Relaxed structures: P-3m1 Ni2In3(0001) on I4/mmm MoSi2(110)

1 cell of Ni2In3(0001) on 1 of MoSi2(110), with [2-1-10] along [1-11]; the film is strained by +3.3% and +3.1% in the plane and −1.2% along its normal. The learned potential PET-MAD placed the film on the substrate, for up to three pairs of terminations. DFT then relaxed up to 6 Å on each side of the interface, with the rest of the substrate held and the rest of the film rigid, and the same atoms of each slab alone.

The interface (9 In, 6 Mo, 6 Ni and 12 Si atoms), relaxed in r2SCAN+rVV10:
33
Lattice="4.5156 0 0 -2.251 3.9146 0 0 0 40.96" pbc="T T F"
Si 3.409 0.65 6.794
Si -1.139 3.278 6.797
Mo 1.136 1.962 6.879
Si 2.251 1.311 9.023
Si 0.015 2.605 9.023
Mo 0.001 0.001 9.065
Si 3.398 0.646 11.289
Mo 1.132 1.957 11.289
Si -1.134 3.268 11.289
Mo 4.513 0.002 13.544
Si 2.249 1.312 13.543
Si 0.014 2.605 13.548
Si 3.405 0.644 15.817
Mo 1.133 1.958 15.789
Si -1.149 3.278 15.817
Si 2.275 1.296 18.027
Si -0.019 2.624 17.987
Mo -2.232 3.905 18.025
In 1 2.047 20.293
Ni -1.35 3.406 21.309
In 3.169 0.792 22
Ni 0.861 2.128 22.797
In -1.391 3.431 23.868
In 0.874 2.12 25.382
Ni -1.382 3.425 26.503
In 3.129 0.816 27.228
Ni 0.873 2.12 27.953
In -1.383 3.425 29.075
In 0.875 2.119 30.59
Ni -1.381 3.422 31.636
In 3.134 0.813 32.484
Ni 0.88 2.118 33.142
In -1.368 3.426 34.225

The slab of I4/mmm MoSi2(110) alone (6 Mo and 12 Si atoms), relaxed in r2SCAN+rVV10:
18
Lattice="4.5156 0 0 -2.251 3.9146 0 0 0 25.6" pbc="T T F"
Si 3.409 0.65 7.181
Si -1.139 3.278 7.184
Mo 1.136 1.962 7.266
Si 2.251 1.311 9.41
Si 0.015 2.605 9.41
Mo 0.001 0.001 9.451
Si 3.398 0.646 11.676
Mo 1.132 1.957 11.676
Si -1.134 3.268 11.676
Mo 0 0 13.931
Si 2.251 1.31 13.932
Si 0.014 2.604 13.932
Si 3.407 0.642 16.209
Mo 1.132 1.957 16.175
Si -1.142 3.273 16.209
Mo 0 0 18.363
Si 2.251 1.31 18.436
Si 0.013 2.606 18.437

The strained slab of P-3m1 Ni2In3(0001) alone (9 In and 6 Ni atoms), relaxed in r2SCAN+rVV10:
15
Lattice="4.5156 0 0 -2.251 3.9146 0 0 0 28" pbc="T T F"
In 0.878 2.124 7.019
Ni -1.38 3.43 8.047
In 3.125 0.823 8.747
Ni 0.868 2.128 9.596
In -1.385 3.431 10.613
In 0.869 2.128 12.153
Ni -1.387 3.433 13.274
In 3.124 0.823 13.999
Ni 0.868 2.128 14.724
In -1.388 3.433 15.846
In 0.87 2.126 17.361
Ni -1.386 3.429 18.407
In 3.129 0.821 19.255
Ni 0.875 2.125 19.913
In -1.373 3.433 20.997
